Relaxed structures from a DFT study of these cases:
- an O vacancy with 2 N in place of 2 O beside it near the interface of amorphous Al2O3 on amorphous InGaZnO4
- an O vacancy near the interface of amorphous Al2O3 on amorphous InGaZnO4

They can include metastable forms and reference structures, such as a clean host or a free molecule. Learned potentials proposed many of the starting structures, and made any amorphous part.

A periodic cell (Al52Ga20In20N2O155Zn20, charge +2, net moment 2 μB), relaxed in r2SCAN:
269
Lattice="11 0 0 0 11 0 0 0 25.6374" pbc="T T T"
O 7.553 9.499 0.209
O 0.261 9.929 0.196
Ga 8.287 3.758 0.295
In 2.552 3.972 0.481
O 5.666 7.194 0.629
Zn 6.999 0.291 0.717
Zn 3.57 0.553 0.688
In 9.392 9.102 1.021
Ga 5.678 5.316 1.063
O 8.939 5.341 1.058
In 3.554 7.514 1.097
O 1.372 7.735 1.147
O 5.853 3.271 1.155
In 10.922 6.154 1.161
O 3.823 5.392 1.326
O 3.12 2.217 1.647
O 9.094 2.678 1.595
Zn 10.994 2.923 1.629
O 0.406 0.989 1.709
O 3.286 9.881 1.67
Zn 1.412 9.664 1.81
O 0.927 4.514 2.144
O 5.787 0.313 2.367
O 8.707 10.671 2.362
Ga 5.719 2.154 2.535
O 9.581 7.562 2.511
O 6.373 5.609 2.85
Zn 8.401 5.835 2.903
Ga 10.287 0.357 2.997
O 4.277 7.722 3.096
Ga 2.836 2.077 3.429
O 0.287 9.752 3.427
Zn 8.822 2.94 3.481
In 4.201 9.908 3.537
O 0.975 6.721 3.724
O 7.106 2.168 3.776
O 4.577 2.748 3.884
Zn 4.964 4.752 3.956
Ga 1.279 4.878 3.966
Ga 10.644 7.991 3.962
In 7.315 10.934 4.063
O 1.518 3.004 4.227
O 9.349 4.613 4.215
Zn 2.81 7.128 4.208
In 6.013 7.37 4.309
O 2.89 0.479 4.373
O 10.012 1.486 4.416
O 5.937 9.446 4.53
O 3.166 5.202 4.551
O 7.911 6.967 5.007
Zn 1.438 10.165 4.966
O 2.858 8.873 5.053
Ga 5.883 2.511 5.418
O 8.684 9.979 5.366
O 6.223 4.342 5.5
Zn 0.184 2.875 5.634
O 10.646 8.147 5.766
O 6.777 0.981 5.922
O 0.857 4.865 5.916
In 8.29 5.07 5.926
O 5.031 6.87 6.135
In 9.656 0.494 6.332
Zn 2.971 0.981 6.414
In 2.834 4.127 6.406
O 4.317 2.427 6.511
In 8.658 8.245 6.617
O 0.636 10.727 6.607
Zn 0.316 6.531 6.698
In 3.77 8.324 6.853
O 1.677 2.396 6.997
O 9.891 2.493 7.057
O 4.163 10.532 7.116
Zn 5.686 5.443 7.381
O 9.433 6.326 7.353
O 1.733 7.686 7.568
In 6.397 10.851 7.597
Ga 0.766 9.282 7.748
O 7.518 4.428 7.782
O 7.046 8.852 7.847
O 4.055 4.531 8.022
O 8.493 0.384 8.114
Ga 4.541 2.739 8.436
O 6.201 1.878 8.529
In 8.205 2.552 8.455
O 10.126 9.013 8.613
In 0.444 2.709 8.689
O 4.098 8.478 8.907
Ga 3.762 10.501 8.947
Zn 8.667 5.493 8.994
O 1.934 9.937 9.075
O 3.425 1.396 9.312
O 6.005 6.126 9.274
O 9.664 3.754 9.529
In 6.096 8.184 9.589
Zn 2.429 7.812 9.694
O 5.542 10.5 9.706
O 1.818 3.739 9.841
In 9.398 10.873 9.914
O 0.036 1.104 9.977
Ga 10.161 7.845 10.1
O 4.824 3.351 10.319
O 8.597 6.91 10.309
O 0.762 7.024 10.409
Zn 6.194 1.419 10.463
Ga 4.952 5.184 10.466
Zn 1.599 0.062 10.586
O 8.178 1.532 10.587
O 3.431 6.368 10.828
Ga 3.059 2.724 10.859
In 1.569 5.258 11.286
O 10.04 9.378 11.267
In 9.471 2.974 11.508
O 2.824 9.64 11.572
Zn 4.729 10.215 11.64
O 5.613 8.493 11.664
O 2.212 1.387 11.847
Zn 7.652 6.269 11.966
O 5.372 0.963 12.121
O 5.731 5.775 12.106
O 10.998 4.253 12.241
Ga 4.492 7.13 12.247
O 3.036 4.024 12.27
O 8.162 4.402 12.371
O 10.145 1.448 12.97
Ga 9.943 8.815 13
O 8.35 7.79 13.133
Ga 0.972 1.299 13.159
Ga 2.177 9.117 13.182
O 3.324 7.636 13.542
O 0.567 8.109 13.514
Ga 6.124 1.346 13.736
Zn 3.356 3.225 13.904
Al 0.207 4.134 13.96
O 1.377 10.686 13.973
Al 8.042 4.079 14.061
O 7.63 2.32 14.158
N 6.383 10.488 14.208
O 1.252 2.724 14.314
Ga 7.557 8.976 14.277
O 1.184 5.496 14.418
O 9.339 9.863 14.408
N 4.805 2.184 14.772
O 9.647 3.987 14.818
In 9.282 1.086 14.893
O 7.309 5.498 14.945
Al 0.578 7.067 14.97
O 3.304 9.533 15.12
O 5.521 8.056 15.241
Al 5.019 9.802 15.235
O 4.104 5.827 15.431
Al 3.659 7.567 15.375
Al 1.895 10.521 15.714
O 10.04 7.307 15.8
O 2.955 3.6 15.934
Al 5.76 5.629 15.897
Al 2.304 5.276 16.027
O 1.999 7.182 15.986
Al 8.444 6.489 16.124
O 7.923 8.36 16.084
Al 1.357 2.598 16.207
O 2.308 1.108 16.273
O 10.599 1.947 16.313
Al 9.607 9.316 16.29
O 0.395 9.768 16.365
Al 4.462 2.865 16.492
O 8.604 10.863 16.54
O 0.627 4.288 16.582
Al 9.894 3.603 16.695
O 5.756 4.072 16.782
O 5.411 9.942 16.918
Al 6.326 8.324 16.994
O 8.047 2.551 17.11
O 8.778 5.016 17.116
O 6.676 6.517 17.217
O 4.048 7.788 17.402
Al 7.312 4.024 17.646
O 2.639 10.204 17.656
Al 8.004 0.942 17.815
O 2.551 5.339 17.831
O 4.305 1.92 17.927
Al 4.119 9.426 18.01
Al 0.902 9.625 18.093
Al 2.612 1.073 18.211
O 1.507 2.546 18.163
Al 2.733 6.979 18.344
Al 1.147 4.384 18.488
O 10.079 9.123 18.487
O 10.168 3.451 18.555
O 1.322 8.008 18.596
O 6.538 0.483 18.683
O 6.752 8.523 18.711
O 0.044 5.744 18.834
O 0.839 0.214 18.911
Al 10.87 1.837 18.892
O 9.34 0.87 18.96
Al 7.158 6.772 19.092
Al 9.417 5.019 19.237
O 8.892 6.811 19.219
Al 10.649 7.426 19.24
O 7.412 4.703 19.27
Al 5.16 1.474 19.478
O 4.558 9.363 19.716
Al 9.484 10.296 19.733
O 3.386 0.847 19.88
Al 6.4 9.955 19.857
O 3.432 6.81 19.968
O 1.844 4.29 20.276
O 5.918 6.38 20.291
O 5.982 2.796 20.438
O 0.462 1.908 20.591
O 8.006 10.13 20.573
Al 0.973 0.178 20.814
Al 6.109 4.617 20.776
Al 4.839 7.754 20.802
O 5.594 0.35 20.912
O 2.072 9.763 20.865
O 9.729 4.733 20.955
Al 2.917 5.5 21.02
O 0.055 7.477 20.97
Al 3.764 10.459 21.028
O 10.462 10.321 21.14
Al 1.333 3.085 21.477
O 6.214 8.75 21.488
O 4.343 4.579 21.596
Al 6.596 1.668 21.833
Al 0.031 5.804 21.821
Al 1.639 8.176 21.767
O 3.609 8.305 22.034
O 1.81 6.316 22.129
O 8.251 2.358 22.247
Al 7.581 9.607 22.205
O 7.154 4.876 22.273
Al 8.833 4.211 22.401
O 2.687 2.472 22.491
O 1.015 0.41 22.615
O 0.466 4.051 22.628
O 3.88 10.976 22.799
Al 4.133 3.397 22.911
Al 10.6 10.218 22.938
O 6.991 0.117 23.042
O 5.603 2.429 23.122
O 9.759 5.947 23.099
O 9.053 9.084 23.052
Al 2.476 0.889 23.345
O 0.746 8.809 23.279
O 5 6.457 23.537
Al 6.552 5.779 23.69
Al 4.132 7.933 23.654
Al 9.259 7.458 23.791
Al 5.358 10.857 23.789
Al 8.699 1.738 23.867
O 9.987 0.554 24.199
O 9.315 3.557 24.183
O 7.552 7.177 24.193
Al 0.094 3.984 24.318
O 5.349 9.144 24.261
O 4.043 3.502 24.676
O 2.828 8.071 24.796
O 2.162 0.572 25.004
Al 5.713 2.687 25.011
Al 1.037 8.382 25.017
O 6.671 4.618 25.061
O 7.505 1.987 25.181
O 0.987 5.203 25.196
O 10.253 7.662 25.247
Al 6.543 8.239 25.208
O 5.213 0.849 25.259
O 0.599 2.62 25.322
Al 0.442 0.778 25.485

A periodic cell (Al52Ga20In20N2O155Zn20), relaxed in r2SCAN:
269
Lattice="11 0 0 0 11 0 0 0 25.6374" pbc="T T T"
O 7.608 9.515 0.233
Ga 8.284 3.753 0.312
O 0.299 9.934 0.263
In 2.583 3.94 0.489
Zn 6.894 0.279 0.566
Zn 3.657 0.503 0.65
O 5.712 7.203 0.644
Ga 5.705 5.312 1.096
O 8.969 5.329 1.078
In 3.575 7.503 1.1
O 1.389 7.716 1.135
In 9.428 9.089 1.115
O 5.916 3.244 1.17
In 10.955 6.14 1.162
O 3.848 5.385 1.304
O 3.372 9.74 1.521
O 3.12 2.189 1.574
O 9.05 2.64 1.592
Zn 10.95 2.874 1.661
O 0.442 0.969 1.758
Zn 1.51 9.636 1.863
O 5.609 0.317 2.07
O 0.911 4.449 2.171
Ga 5.798 2.067 2.534
O 9.707 7.499 2.558
O 8.878 10.484 2.632
O 6.398 5.553 2.885
Zn 8.463 5.772 2.953
Ga 10.457 0.27 3.136
O 4.347 7.699 3.116
Ga 2.883 1.957 3.362
In 4.433 9.883 3.359
Zn 8.784 2.777 3.502
O 0.491 9.689 3.546
O 1.146 6.68 3.724
O 7.114 1.877 3.838
O 4.613 2.627 3.863
O 2.977 0.265 4.021
Zn 5.021 4.644 4.028
Ga 1.356 4.812 3.95
Ga 10.822 7.929 3.992
O 9.249 4.469 4.231
O 1.674 2.909 4.308
Zn 2.951 7.089 4.342
In 6.1 7.329 4.304
O 6.209 9.41 4.312
O 10.022 1.447 4.445
In 7.667 10.879 4.45
O 3.213 5.129 4.563
O 7.979 6.876 5.034
Zn 1.745 10.158 5.039
O 3.101 8.804 5.219
Ga 5.736 2.257 5.478
O 6.19 4.072 5.521
Zn 0.047 2.7 5.58
O 0.76 4.707 5.809
O 10.734 7.99 5.799
In 8.212 4.927 5.948
O 8.955 10.06 5.859
O 6.626 0.787 6.122
O 5.156 6.737 6.132
In 2.727 3.827 6.253
O 4.117 2.135 6.515
Zn 0.278 6.323 6.683
In 8.745 8.126 6.704
O 1.014 10.55 6.801
In 4.002 8.22 6.985
O 1.404 2.341 7.073
O 9.663 2.41 7.116
In 9.953 0.278 7.197
Zn 2.756 0.76 7.235
Zn 5.608 5.3 7.441
O 9.41 6.138 7.385
O 1.833 7.355 7.566
O 4.137 10.28 7.7
O 7.386 4.35 7.797
O 6.972 8.637 7.792
Ga 0.917 8.957 7.783
O 3.919 4.416 7.873
In 6.329 10.695 7.897
Ga 4.39 2.688 8.402
In 8.001 2.459 8.529
O 10.189 8.82 8.457
O 8.328 0.253 8.581
O 5.99 1.774 8.659
In 0.171 2.97 8.684
Zn 8.499 5.437 9.041
O 3.119 1.482 9.144
O 4.208 7.93 9.054
O 10.829 0.9 9.257
O 1.933 9.504 9.327
O 5.964 5.818 9.464
Zn 2.309 7.187 9.499
O 9.409 3.753 9.634
Ga 3.853 9.698 9.612
In 6.359 7.883 9.656
Zn 1.56 0.305 9.807
O 1.563 3.864 9.897
O 5.708 10.094 10.002
Ga 10.019 7.868 10.068
O 8.383 6.979 10.248
O 4.572 3.288 10.333
O 0.521 6.877 10.409
In 9.3 0.195 10.557
Zn 5.901 1.576 10.596
Ga 4.78 5.081 10.623
O 7.879 1.744 10.728
Ga 2.796 2.728 10.778
O 3.219 6.229 10.941
O 9.648 9.264 11.319
O 2.021 1.177 11.426
In 1.281 5.217 11.559
O 3.534 9.425 11.555
In 8.988 3.193 11.717
O 6.001 7.914 11.823
Zn 5.503 10.009 12.078
O 5.218 1.003 12.203
Zn 7.516 6.496 12.197
O 10.731 3.992 12.319
Ga 4.358 7.096 12.275
O 10.164 1.119 12.403
O 2.65 3.696 12.388
O 7.621 4.575 12.435
O 5.103 5.403 12.46
Ga 0.971 1.312 12.838
Ga 2.288 9.22 12.893
Ga 9.79 8.709 13.09
O 0.626 8.359 13.342
Zn 4.176 3.897 13.464
O 8.826 7.17 13.531
O 3.311 7.769 13.591
Ga 6.151 1.41 13.73
O 7.946 2.263 13.7
O 0.986 5.664 13.711
O 1.641 10.778 13.746
N 6.349 10.482 14.047
Al 7.23 3.95 14.056
Al 0.078 4.189 14.053
O 0.659 2.446 14.264
O 9.413 10.079 14.287
N 5.568 3.027 14.549
In 9.615 1.338 14.618
Al 0.697 7.117 14.609
O 9.426 4.356 14.784
O 7.13 5.518 14.987
Al 7.846 10.166 15.075
Al 8.862 6.113 15.19
Ga 5.101 9.752 15.152
O 3.302 9.48 15.318
O 4.034 5.839 15.397
Al 3.572 7.598 15.454
O 5.546 7.864 15.457
Al 1.903 10.553 15.492
O 10.229 7.312 15.636
O 2.983 3.533 15.717
O 1.912 7.001 15.823
Al 1.35 2.635 16.033
O 0.652 4.374 15.98
Al 2.392 5.208 16.031
Al 5.702 6.017 15.965
O 8.172 0.56 16.053
O 2.225 1.101 16.163
Al 4.678 3.179 16.219
O 8.122 8.846 16.232
O 0.505 9.751 16.303
O 10.53 2.1 16.45
Al 9.922 8.841 16.506
Al 9.786 3.803 16.658
O 5.643 4.462 16.963
O 8.921 5.38 17.011
Al 6.593 8.4 17.047
O 5.502 9.881 16.964
O 8.034 3.044 17.116
O 6.689 6.635 17.419
O 3.82 7.797 17.399
Al 7.315 4.633 17.528
Al 7.928 1.35 17.612
O 4.466 2.076 17.612
O 2.466 5.305 17.82
O 2.728 10.404 17.797
Al 2.85 1.282 17.946
O 1.566 2.639 18.008
Al 4.125 9.418 17.956
Al 1.061 9.745 18.041
O 10.081 9.138 18.348
Al 2.646 6.954 18.399
O 10.348 3.67 18.465
O 6.584 0.687 18.55
Al 10.882 1.91 18.626
O 1.338 8.121 18.596
O 9.278 1.033 18.706
Al 1.16 4.4 18.669
O 6.882 8.671 18.78
O 0.583 0.187 18.89
O 0.151 5.879 18.895
Al 7.265 6.934 19.186
Al 5.26 1.702 19.289
O 7.555 4.926 19.282
Al 9.478 5.187 19.256
Al 10.714 7.55 19.323
O 8.997 6.973 19.434
Al 9.563 10.497 19.558
O 3.504 1.117 19.674
O 4.6 9.471 19.673
Al 6.461 10.15 19.76
O 3.433 6.848 19.973
O 1.898 4.335 20.345
O 5.965 6.524 20.342
O 0.498 2.012 20.408
O 6.068 2.96 20.351
O 8.075 10.337 20.469
Al 0.935 0.275 20.731
O 5.635 0.528 20.784
Al 6.188 4.755 20.759
Al 4.873 7.904 20.782
O 2.16 9.954 20.824
Al 3.829 10.739 20.839
O 9.841 4.787 20.949
O 0.192 7.587 21.022
Al 2.974 5.568 21.087
O 10.454 10.381 21.072
Al 1.325 3.08 21.482
O 6.247 8.924 21.465
O 4.406 4.652 21.601
Al 6.646 1.798 21.749
Al 1.739 8.288 21.798
Al 0.103 5.872 21.855
O 3.622 8.295 22.043
Al 7.673 9.728 22.085
O 8.319 2.428 22.208
O 1.852 6.343 22.201
O 7.234 4.952 22.268
Al 8.916 4.275 22.394
O 0.99 0.573 22.525
O 2.73 2.509 22.459
O 3.918 0.048 22.662
O 0.465 4.031 22.656
Al 4.17 3.448 22.886
Al 10.621 10.295 22.883
O 7.036 0.199 22.955
O 9.087 9.129 22.983
O 5.67 2.538 23.052
O 9.798 6.017 23.082
Al 2.494 0.903 23.289
O 0.82 8.955 23.286
O 5.052 6.482 23.569
Al 5.391 10.862 23.65
Al 6.602 5.804 23.707
Al 4.159 7.939 23.663
Al 8.721 1.761 23.832
Al 9.277 7.523 23.78
O 10.01 0.564 24.177
O 9.334 3.586 24.194
O 7.59 7.209 24.209
O 5.375 9.178 24.247
Al 0.117 3.937 24.35
O 4.074 3.525 24.652
O 2.833 8.044 24.773
O 2.19 0.539 24.944
Al 5.739 2.715 24.971
Al 1.061 8.428 25.029
O 5.206 0.885 25.085
O 7.514 1.992 25.13
O 6.692 4.627 25.068
O 1.009 5.159 25.218
O 10.279 7.707 25.231
Al 6.569 8.268 25.214
O 0.601 2.579 25.356
Al 0.491 0.751 25.521

A periodic cell (Al52Ga20In20N2O155Zn20, charge +3, net moment 1 μB), relaxed in r2SCAN:
269
Lattice="11 0 0 0 11 0 0 0 25.6374" pbc="T T T"
O 7.604 9.509 0.208
O 0.313 9.941 0.238
Ga 8.331 3.735 0.3
In 2.611 3.951 0.51
O 5.715 7.22 0.643
Zn 6.979 0.281 0.666
Zn 3.597 0.538 0.671
Ga 5.726 5.327 1.047
O 9.029 5.318 1.025
In 9.439 9.106 1.014
In 10.989 6.163 1.146
In 3.61 7.531 1.095
O 1.432 7.739 1.146
O 5.907 3.242 1.18
O 3.878 5.386 1.374
Zn 10.966 2.927 1.64
O 0.431 1.002 1.749
O 3.145 2.191 1.675
O 9.067 2.667 1.66
O 3.307 9.883 1.679
Zn 1.437 9.643 1.866
O 0.938 4.491 2.172
O 5.813 0.282 2.333
O 8.778 10.615 2.443
Ga 5.708 2.113 2.549
O 9.592 7.56 2.501
O 6.4 5.637 2.836
Zn 8.42 5.819 2.823
Ga 10.34 0.359 3.051
O 4.275 7.759 3.122
Ga 2.814 2.04 3.461
Zn 8.753 2.89 3.542
O 0.317 9.749 3.492
In 4.163 9.939 3.578
O 0.957 6.744 3.715
O 7.057 2.038 3.875
O 4.562 2.729 3.887
Zn 4.9 4.769 3.85
Ga 1.27 4.903 3.964
Ga 10.627 7.997 3.973
In 7.347 10.898 4.027
O 9.257 4.603 4.205
Zn 2.788 7.156 4.216
O 1.592 3.037 4.348
In 5.998 7.41 4.296
O 2.845 0.452 4.391
O 10.024 1.468 4.489
O 3.139 5.239 4.547
O 5.91 9.521 4.594
O 7.884 7.067 5.02
O 2.822 8.862 5.112
Zn 1.434 10.192 5.063
O 6.113 4.38 5.421
Ga 5.777 2.552 5.458
Zn 0.103 2.914 5.622
O 8.528 10.103 5.582
O 10.562 8.175 5.783
O 0.767 4.91 5.887
In 8.178 5.149 5.864
O 5.023 6.905 6.125
O 6.915 1.364 6.317
In 2.728 4.085 6.341
In 9.622 0.549 6.481
O 4.175 2.399 6.531
Zn 0.204 6.542 6.71
In 8.6 8.271 6.675
O 0.628 10.744 6.745
Zn 2.782 0.972 6.816
In 3.762 8.31 6.886
O 9.746 2.601 7.031
O 1.474 2.501 7.139
O 4.165 10.446 7.192
Zn 5.535 5.438 7.324
O 9.33 6.321 7.404
O 1.639 7.687 7.611
O 7.323 4.527 7.676
In 6.316 10.879 7.671
O 7.008 8.894 7.913
Ga 0.676 9.276 7.885
O 3.902 4.546 8.02
In 7.887 2.588 8.115
O 8.376 0.48 8.348
Ga 4.263 2.74 8.487
O 5.972 1.974 8.724
In 0.125 2.986 8.736
O 10.006 9.031 8.699
O 3.189 1.206 9.002
Zn 8.4 5.487 9.001
O 4.063 8.36 8.978
Ga 3.728 10.288 9.053
O 5.873 6.097 9.275
O 1.843 9.845 9.271
O 9.177 3.646 9.576
Zn 2.209 7.582 9.563
In 6.159 8.138 9.643
O 5.465 10.441 9.827
Zn 1.508 0.583 10.024
O 10.71 1.279 9.97
O 1.52 3.886 9.986
In 9.224 10.843 10.114
Ga 9.903 7.839 10.188
Ga 4.668 5.232 10.343
O 8.296 6.906 10.33
O 4.397 3.382 10.379
O 0.459 6.928 10.392
Zn 5.802 1.518 10.515
O 3.201 6.369 10.733
Ga 2.726 3.026 11.173
O 7.82 1.154 11.296
O 9.693 9.289 11.394
In 9.277 2.747 11.532
In 1.061 5.324 11.594
O 2.144 1.362 11.659
O 3.185 9.194 11.752
Ga 4.177 7.485 11.914
O 5.806 8.47 11.871
Zn 4.736 10.299 11.869
Zn 7.508 6.054 12.042
O 5.423 5.783 12.071
O 5.201 1.095 12.234
O 10.931 3.607 12.274
O 2.675 4.236 12.54
O 7.948 4.158 12.504
Ga 6.885 0.768 12.898
O 10.039 1.09 12.969
Ga 0.932 1.223 13.017
O 8.284 7.589 13.232
Ga 9.773 8.791 13.184
Ga 2.213 9.076 13.318
Zn 4.006 5.21 13.408
O 0.561 8.165 13.425
O 3.338 7.213 13.497
O 0.409 5.564 13.656
Ga 6.73 8.51 13.661
O 1.52 10.726 13.917
N 6.72 10.32 13.989
Al 0.09 3.891 14.069
Al 7.887 3.937 14.218
O 6.794 2.35 14.376
O 1.035 2.428 14.364
Al 0.643 6.905 14.689
O 9.672 9.783 14.698
O 9.461 3.476 14.868
In 9.757 0.837 15.035
O 7.48 5.468 15.004
O 3.18 9.204 14.997
O 5.818 7.647 15.185
N 5.937 1.815 15.338
O 4.241 5.673 15.321
Al 3.728 7.518 15.303
Al 2.095 10.442 15.643
O 2.059 6.741 15.681
Al 6.514 10.955 15.667
O 3.166 3.437 15.802
O 10.288 7.178 15.751
Al 5.909 5.823 15.864
O 0.715 4.238 16.032
Al 1.541 2.517 16.096
Al 2.491 5.053 16.102
Al 8.655 6.506 16.104
O 8.121 0.303 16.328
O 2.428 1.017 16.271
Al 9.977 8.921 16.257
Al 4.706 2.904 16.437
O 8.28 8.273 16.355
O 0.621 9.701 16.382
O 10.729 1.842 16.614
Al 9.923 3.529 16.73
O 5.654 9.826 16.723
O 5.856 4.211 16.759
Al 6.631 8.298 16.907
O 9.005 5.093 17.134
O 8.165 2.787 17.292
O 6.825 6.462 17.311
O 4.067 7.685 17.255
Al 7.389 4.309 17.642
O 2.88 10.173 17.643
Al 4.349 9.338 17.839
Al 8.039 1.154 17.879
O 4.467 1.941 17.858
O 2.613 5.235 17.852
Al 2.78 1.073 18.126
O 1.698 2.615 18.058
Al 1.152 9.615 18.081
Al 2.853 6.899 18.346
O 10.266 9.106 18.44
O 10.434 3.518 18.523
O 1.483 7.967 18.543
O 6.593 0.523 18.647
Al 0.027 1.792 18.665
Al 1.266 4.319 18.685
O 6.812 8.537 18.689
O 1.022 0.224 18.824
O 9.463 0.826 18.831
O 0.212 5.757 18.853
Al 7.303 6.828 19.144
Al 9.558 5.066 19.228
Al 10.808 7.443 19.24
O 7.567 4.788 19.321
O 9.047 6.863 19.268
Al 5.242 1.533 19.457
O 4.646 9.367 19.628
Al 9.579 10.27 19.649
O 3.491 0.919 19.834
Al 6.473 9.977 19.821
O 3.552 6.756 19.954
O 6.038 6.421 20.327
O 0.571 1.931 20.446
O 6.087 2.837 20.429
O 1.962 4.276 20.37
O 8.097 10.152 20.51
Al 1.062 0.211 20.729
Al 6.229 4.657 20.796
Al 4.927 7.786 20.763
O 2.176 9.795 20.834
O 5.677 0.381 20.88
O 9.857 4.746 20.945
Al 3.86 10.515 20.939
O 0.205 7.498 20.969
Al 3.034 5.509 21.089
O 10.559 10.33 21.061
Al 1.375 3.026 21.501
O 6.283 8.806 21.458
O 4.463 4.597 21.64
Al 6.676 1.699 21.823
Al 0.139 5.816 21.83
Al 1.748 8.207 21.773
O 3.686 8.264 22.012
O 8.34 2.37 22.238
O 1.902 6.314 22.175
Al 7.672 9.641 22.154
O 7.267 4.887 22.297
Al 8.952 4.223 22.396
O 1.066 0.487 22.534
O 2.765 2.476 22.506
O 0.501 4.002 22.649
O 3.944 10.97 22.745
Al 4.207 3.4 22.929
Al 10.682 10.254 22.872
O 7.071 0.135 23.017
O 9.138 9.097 22.999
O 5.676 2.431 23.126
O 9.855 5.965 23.091
Al 2.537 0.873 23.311
O 0.846 8.879 23.272
O 5.089 6.466 23.594
Al 4.2 7.932 23.647
Al 6.641 5.78 23.706
Al 5.42 10.861 23.738
Al 9.334 7.478 23.77
Al 8.762 1.735 23.858
O 10.064 0.555 24.179
O 9.372 3.557 24.205
O 7.637 7.185 24.207
O 5.415 9.155 24.237
Al 0.154 3.966 24.343
O 4.109 3.502 24.699
O 2.892 8.086 24.791
O 2.197 0.559 24.97
Al 5.765 2.677 25.02
Al 1.104 8.422 25.013
O 6.725 4.621 25.091
O 5.246 0.839 25.229
O 7.559 1.977 25.173
O 1.065 5.179 25.215
O 10.331 7.685 25.227
Al 6.596 8.244 25.194
O 0.633 2.611 25.371
Al 0.491 0.774 25.503
